Relaxed surfaces of K4WNb20O55 (P4/m)

Miller indices refer to the conventional cell with roughly a = 18.5 Å, c = 3.9 Å. A slab's termination, or an adsorbate's site, needn't be the most stable one. Unless it was free, the lattice is the bulk crystal's, which may come from another functional.

A (101) slab (12 K, 60 Nb, 165 O and 3 W atoms), relaxed in r2SCAN with the first 101 atoms held:
240
Lattice="18.734 0 0 0 19.1263 0 0 0 28.4076" pbc="T T F"
O 3.701 18.431 11.94
O 13.245 18.612 11.903
O 17.947 8.488 12.018
Nb 5.977 17.486 12.134
O 10.818 17.822 12.065
O 15.269 7.602 12.2
O 7.539 16.725 12.291
O 16.834 16.666 12.303
Nb 17.096 6.517 12.423
O 2.658 6.776 12.37
Nb 12.408 16.282 12.382
O 14.08 15.473 12.548
O 4.919 15.733 12.495
K 9.378 5.658 12.6
O 0.023 5.758 12.579
O 11.187 15.074 12.63
O 6.176 4.947 12.746
O 16.128 5.011 12.733
O 1.715 14.915 12.663
Nb 1.743 4.889 12.758
Nb 4.093 14.095 12.832
Nb 15.87 14.437 12.761
O 3.53 4.105 12.919
O 13.402 4.156 12.909
O 17.709 13.833 12.886
O 0.917 3.193 13.107
Nb 5.067 3.158 13.114
Nb 15.328 3.26 13.093
Nb 0.692 12.845 13.089
O 5.326 12.899 13.078
O 15.093 12.907 13.076
O 2.52 12.538 13.152
O 7.08 2.324 13.286
O 17.06 2.451 13.26
O 4.293 1.53 13.449
W 0 1.553 13.444
O 14.441 1.576 13.44
O 0 11.116 13.444
O 1.674 0.655 13.629
O 11.654 0.782 13.603
O 16.214 9.695 13.737
O 3.641 9.325 13.813
O 13.408 9.334 13.811
Nb 18.042 9.388 13.8
Nb 3.406 18.973 13.796
O 17.817 19.04 13.782
Nb 13.667 19.075 13.775
O 1.025 8.4 14.003
O 5.332 18.076 13.98
O 15.204 18.127 13.97
Nb 2.864 7.796 14.128
Nb 14.641 8.137 14.057
O 12.558 17.286 14.143
Nb 16.991 17.344 14.131
O 17.019 7.317 14.226
O 2.606 17.222 14.156
O 4.654 6.759 14.341
O 7.547 7.158 14.259
O 18.711 16.474 14.31
K 9.356 16.575 14.289
O 13.815 6.5 14.394
Nb 6.326 5.951 14.507
O 16.076 15.457 14.519
Nb 1.638 15.716 14.466
O 11.195 5.507 14.598
O 1.9 5.567 14.586
O 3.465 14.63 14.689
O 7.916 4.41 14.824
Nb 12.757 4.746 14.755
O 15.033 3.802 14.949
O 0.787 13.745 14.871
O 5.489 3.621 14.986
O 12.14 2.946 15.125
Nb 7.602 2.619 15.192
O 0 1.941 15.332
O 9.367 1.941 15.332
K 4.191 11.494 15.334
K 14.543 11.515 15.33
O 6.594 0.937 15.538
Nb 11.132 1.264 15.471
O 3.701 0.081 15.715
O 13.245 0.262 15.677
O 17.947 9.264 15.793
O 10.818 18.599 15.84
Nb 5.977 18.263 15.909
O 15.269 8.379 15.975
O 2.658 7.553 16.145
O 16.834 17.442 16.078
O 7.539 17.502 16.065
Nb 17.096 7.293 16.198
Nb 12.408 17.058 16.157
O 14.08 16.25 16.323
O 4.919 16.509 16.27
K 9.378 6.434 16.375
O 0.023 6.535 16.354
O 1.715 15.692 16.438
O 11.187 15.851 16.405
Nb 1.743 5.666 16.533
O 6.176 5.723 16.521
O 16.128 5.787 16.508
Nb 15.87 15.214 16.536
O 12.41 16.788 7.58
O 1.352 11.579 7.904
K 15.212 10.143 8.008
O 16.277 4.218 8.276
O 0.149 4.969 8.267
O 17.973 7.685 8.308
O 14.367 14.699 8.272
O 17.476 12.983 8.37
O 15.422 6.758 8.491
Nb 17.206 5.984 8.616
O 3.42 3.224 8.672
O 2.679 5.965 8.704
O 14.379 1.293 8.755
O 16.816 15.845 8.778
O 1.431 14.071 8.912
Nb 13.407 16.267 8.877
O 0.844 2.375 9.024
O 6.034 4.021 8.983
Nb 1.821 4.347 8.967
K 9.304 4.461 9.013
Nb 0.404 12.356 9.093
Nb 15.871 13.838 9.09
O 4.26 0.604 9.159
Nb 15.487 2.83 9.237
O 13.659 3.693 9.193
O 17.065 1.714 9.344
Nb 5.046 2.425 9.331
O 15.079 12.308 9.495
O 6.881 1.557 9.559
O 14.41 17.769 9.576
O 1.622 19.035 9.72
O 11.663 18.988 9.731
W 0.1 0.914 9.779
O 13.575 8.724 9.788
O 17.782 18.388 9.772
O 18.577 10.508 9.851
O 2.762 16.477 9.868
Nb 13.408 0.266 9.994
Nb 18.219 8.724 10.032
O 16.288 8.823 10.008
Nb 3.615 18.17 10.092
Nb 14.746 7.499 10.18
O 1.136 7.779 10.237
O 3.801 8.588 10.186
O 5.32 17.418 10.233
O 7.567 6.252 10.307
Nb 17.331 16.629 10.323
O 17.156 6.226 10.44
Nb 3.001 7.076 10.385
O 12.285 16.029 10.358
Nb 1.919 14.834 10.501
O 4.639 5.939 10.594
O 0.209 15.9 10.643
K 9.502 15.977 10.566
Nb 6.324 5.089 10.671
O 13.699 5.937 10.702
O 11.242 4.457 10.763
O 1.771 4.623 10.779
O 16.086 14.621 10.796
Nb 12.98 4.185 10.884
O 3.484 13.891 10.942
O 7.767 3.604 11.041
O 12.612 1.778 11.084
O 5.148 2.772 11.149
O 15.252 3.091 11.087
O 0.807 12.936 11.079
Nb 7.574 1.745 11.309
O 9.424 1.211 11.429
O 0.06 1.27 11.504
K 4.047 10.833 11.566
K 14.573 10.762 11.646
O 6.607 0.169 11.831
Nb 11.147 0.458 11.755
O 3.555 4.854 16.548
O 13.356 5.022 16.638
O 5.355 13.7 16.692
Nb 4.115 14.893 16.669
Nb 0.737 13.545 16.829
O 15.463 13.546 16.758
O 0.959 3.907 16.917
Nb 4.909 3.757 16.961
Nb 15.243 3.934 17.024
O 18.093 15 16.953
O 7.028 3.081 17.092
O 17.021 3.237 17.147
O 0.032 11.808 17.141
O 2.53 13.345 17.081
O 14.365 2.268 17.185
O 1.517 1.15 17.396
O 11.484 1.639 17.368
O 4.091 2.152 17.435
W 18.631 2.387 17.417
O 3.537 9.817 17.396
O 17.639 0.614 17.506
Nb 3.158 0.483 17.585
Nb 18.186 9.934 17.61
O 13.883 10.193 17.588
O 5.44 18.819 17.749
O 11.614 6.744 17.774
O 12.491 18.122 17.833
Nb 16.668 18.144 17.831
Nb 13.379 0.7 17.85
O 17.118 8.147 17.906
Nb 2.891 8.281 17.91
Nb 15.052 8.964 17.875
O 7.35 7.724 18.011
K 9.596 17.405 17.98
O 15.979 16.249 18.125
Nb 0.758 16.257 18.073
O 1.947 6.424 18.205
O 2.252 17.542 18.155
Nb 13.016 5.882 18.327
Nb 6.195 6.483 18.284
O 15.067 18.957 18.333
O 1.006 9.224 18.352
O 16.556 10.394 18.391
O 5.377 4.348 18.637
O 14.814 4.673 18.619
O 4.522 7.441 18.603
O 4.017 15.523 18.627
O 14.164 7.511 18.69
O 9.269 3.053 18.774
O 1.002 14.644 18.847
O 18.197 17.371 18.803
Nb 7.484 3.442 18.916
O 0.037 2.556 19.101
Nb 11.292 2.737 19.302
O 12.055 4.478 19.299
O 7.536 5.291 19.282
O 7.801 18.661 19.294
O 3.577 0.124 19.384
O 12.85 1.504 19.433
Nb 6.182 0.084 19.466
Nb 3.699 17.143 19.599
O 6.594 2.011 19.824
K 2.966 13.785 20.279
O 5.398 17.752 20.411
O 10.771 2.416 20.888
O 2.731 16.505 20.883

A (001) slab (12 K, 60 Nb, 165 O and 3 W atoms), relaxed in r2SCAN with the first 80 atoms held:
240
Lattice="18.734 0 0 0 18.734 0 0 0 25.1948" pbc="T T F"
W 0 0 11.634
O 14.441 0.023 11.634
O 7.08 0.787 11.634
O 17.06 0.917 11.634
Nb 5.067 1.638 11.634
O 0.917 1.674 11.634
Nb 15.328 1.743 11.634
O 3.53 2.606 11.634
O 13.402 2.658 11.634
Nb 1.743 3.406 11.634
O 6.176 3.465 11.634
O 16.128 3.53 11.634
K 9.378 4.191 11.634
O 0.023 4.293 11.634
Nb 17.096 5.067 11.634
O 2.658 5.332 11.634
O 15.269 6.176 11.634
O 17.947 7.08 11.634
K 4.191 9.356 11.634
K 14.543 9.378 11.634
O 0.787 11.654 11.634
O 3.465 12.558 11.634
O 16.076 13.402 11.634
Nb 1.638 13.667 11.634
O 18.711 14.441 11.634
K 9.356 14.543 11.634
O 2.606 15.204 11.634
O 12.558 15.269 11.634
Nb 16.991 15.328 11.634
O 5.332 16.076 11.634
O 15.204 16.128 11.634
Nb 3.406 16.991 11.634
Nb 13.667 17.096 11.634
O 17.817 17.06 11.634
O 1.674 17.817 11.634
O 11.654 17.947 11.634
O 4.293 18.711 11.634
O 0 0 13.561
O 9.367 0 13.561
Nb 7.602 0.692 13.561
O 12.14 1.025 13.561
O 5.489 1.715 13.561
O 15.033 1.9 13.561
O 7.916 2.52 13.561
Nb 12.757 2.864 13.561
O 11.195 3.641 13.561
O 1.9 3.701 13.561
Nb 6.326 4.093 13.561
O 13.815 4.654 13.561
O 4.654 4.919 13.561
O 7.547 5.326 13.561
O 17.019 5.489 13.561
Nb 2.864 5.977 13.561
Nb 14.641 6.326 13.561
O 1.025 6.594 13.561
O 3.641 7.539 13.561
O 13.408 7.547 13.561
Nb 18.042 7.602 13.561
O 16.214 7.916 13.561
O 0 9.367 13.561
O 2.52 10.818 13.561
Nb 0.692 11.132 13.561
O 5.326 11.187 13.561
O 15.093 11.195 13.561
O 17.709 12.14 13.561
Nb 4.093 12.408 13.561
Nb 15.87 12.757 13.561
O 1.715 13.245 13.561
O 11.187 13.408 13.561
O 14.08 13.815 13.561
O 4.919 14.08 13.561
Nb 12.408 14.641 13.561
O 16.834 15.033 13.561
O 7.539 15.093 13.561
Nb 5.977 15.87 13.561
O 10.818 16.214 13.561
O 3.701 16.834 13.561
O 13.245 17.019 13.561
O 6.594 17.709 13.561
Nb 11.132 18.042 13.561
O 14.449 0.091 7.183
O 0.091 4.285 7.183
O 18.643 14.449 7.183
O 4.285 18.643 7.183
O 3.394 2.55 7.281
O 16.184 3.394 7.281
O 2.55 15.34 7.281
O 15.34 16.184 7.281
O 17.074 0.817 7.524
O 0.817 1.66 7.524
O 17.917 17.074 7.524
O 1.66 17.917 7.524
O 6.014 3.286 7.733
O 15.448 6.014 7.733
O 3.286 12.72 7.733
O 12.72 15.448 7.733
O 6.857 0.756 7.798
Nb 5.026 1.645 7.773
Nb 15.267 1.73 7.798
Nb 1.73 3.467 7.798
Nb 17.089 5.026 7.773
O 17.978 6.857 7.798
O 0.756 11.877 7.798
Nb 1.645 13.708 7.773
Nb 17.004 15.267 7.798
Nb 3.467 17.004 7.798
Nb 13.708 17.089 7.773
O 11.877 17.978 7.798
W 0 0 7.889
O 13.553 2.615 7.853
K 9.292 3.66 7.887
O 2.615 5.181 7.853
K 15.074 9.292 7.887
K 3.66 9.442 7.887
O 16.119 13.553 7.853
K 9.442 15.074 7.887
O 5.181 16.119 7.853
O 9.367 0 9.428
O 0 9.367 9.428
O 7.566 5.199 9.46
O 13.535 7.566 9.46
O 5.199 11.168 9.46
O 11.168 13.535 9.46
Nb 7.526 0.528 9.553
O 5.137 1.62 9.622
O 15.225 1.749 9.631
O 1.749 3.509 9.631
O 11.259 3.726 9.582
Nb 6.351 3.959 9.604
O 17.114 5.137 9.622
Nb 14.775 6.351 9.604
O 3.726 7.475 9.582
Nb 18.206 7.526 9.553
Nb 0.528 11.208 9.553
O 15.008 11.259 9.582
Nb 3.959 12.383 9.604
O 1.62 13.597 9.622
Nb 12.383 14.775 9.604
O 7.475 15.008 9.582
O 16.985 15.225 9.631
O 3.509 16.985 9.631
O 13.597 17.114 9.622
Nb 11.208 18.206 9.553
O 0 0 9.651
O 12.141 1.099 9.747
O 7.737 2.451 9.671
Nb 12.85 2.989 9.659
O 13.934 4.631 9.716
O 4.631 4.8 9.716
Nb 2.989 5.884 9.659
O 1.099 6.593 9.747
O 16.283 7.737 9.671
O 2.451 10.997 9.671
O 17.635 12.141 9.747
Nb 15.745 12.85 9.659
O 14.103 13.934 9.716
O 4.8 14.103 9.716
Nb 5.884 15.745 9.659
O 10.997 16.283 9.671
O 6.593 17.635 9.747
O 14.116 0.207 15.316
O 0.207 4.618 15.316
O 18.527 14.116 15.316
O 4.618 18.527 15.316
O 3.322 2.366 15.411
O 16.368 3.322 15.411
O 2.366 15.412 15.411
O 15.412 16.368 15.411
Nb 4.934 1.562 15.498
O 13.354 2.822 15.508
O 6.085 3.433 15.547
Nb 17.172 4.934 15.498
O 2.822 5.38 15.508
O 15.301 6.085 15.547
O 3.433 12.649 15.547
O 15.912 13.354 15.508
Nb 1.562 13.8 15.498
O 12.649 15.301 15.547
O 5.38 15.912 15.508
Nb 13.8 17.172 15.498
O 16.904 0.535 15.563
O 7.249 0.753 15.566
Nb 15.402 1.623 15.592
O 0.535 1.83 15.563
Nb 1.623 3.332 15.592
O 17.981 7.249 15.566
O 0.753 11.485 15.566
Nb 17.111 15.402 15.592
O 18.199 16.904 15.563
Nb 3.332 17.111 15.592
O 11.485 17.981 15.566
O 1.83 18.199 15.563
K 9.496 4.39 15.668
K 4.39 9.238 15.668
K 14.344 9.496 15.668
K 9.238 14.344 15.668
W 0 0 15.786
O 5.39 1.587 17.296
O 14.921 1.869 17.321
O 11.477 3.714 17.335
O 1.869 3.813 17.321
O 17.147 5.39 17.296
O 3.714 7.257 17.335
O 15.02 11.477 17.335
O 1.587 13.344 17.296
O 16.865 14.921 17.321
O 7.257 15.02 17.335
O 3.813 16.865 17.321
O 13.344 17.147 17.296
Nb 7.469 0.489 17.415
Nb 13.042 2.962 17.356
Nb 2.962 5.692 17.356
Nb 18.245 7.469 17.415
Nb 0.489 11.265 17.415
Nb 15.772 13.042 17.356
Nb 5.692 15.772 17.356
Nb 11.265 18.245 17.415
O 0 0 17.48
O 9.367 0 17.467
Nb 6.196 3.655 17.483
O 7.455 4.834 17.481
Nb 15.079 6.196 17.483
O 13.9 7.455 17.481
O 0 9.367 17.467
O 4.834 11.279 17.481
Nb 3.655 12.538 17.483
O 11.279 13.9 17.481
Nb 12.538 15.079 17.483
O 12.187 1.073 17.875
O 4.556 4.59 17.895
O 14.144 4.556 17.895
O 1.073 6.547 17.875
O 17.661 12.187 17.875
O 14.178 14.144 17.895
O 4.59 14.178 17.895
O 6.547 17.661 17.875
O 7.509 2.174 18.241
O 16.56 7.509 18.241
O 2.174 11.225 18.241
O 11.225 16.56 18.241
